Relaxed surfaces of ScTa2S6 (P-31m)

Miller indices refer to the conventional cell with roughly a = 6.0 Å, c = 5.8 Å. A slab's termination, or an adsorbate's site, needn't be the most stable one. Unless it was free, the lattice is the bulk crystal's, which may come from another functional.

A (0001) slab (18 S, 3 Sc and 6 Ta atoms), relaxed in r2SCAN+rVV10:
27
Lattice="6.0359 0 0 -3.0179 5.2272 0 0 0 29.5376" pbc="T T F"
S 3.948 0 7.44
S 1.044 1.808 7.44
S -1.974 3.419 7.44
Sc 0 0 8.896
Ta 3.018 1.742 8.911
Ta 0 3.485 8.911
S 2.08 0 10.371
S -1.04 1.801 10.371
S 1.978 3.426 10.371
S 3.954 0 13.303
S 1.041 1.803 13.303
S -1.977 3.424 13.303
Sc 0 0 14.769
Ta 3.018 1.742 14.769
Ta 0 3.485 14.769
S 2.082 0 16.234
S -1.041 1.803 16.234
S 1.977 3.424 16.234
S 3.956 0 19.166
S 1.04 1.801 19.166
S -1.978 3.426 19.166
Sc 0 0 20.641
Ta 3.018 1.742 20.627
Ta 0 3.485 20.627
S 2.088 0 22.097
S -1.044 1.808 22.097
S 1.974 3.419 22.097
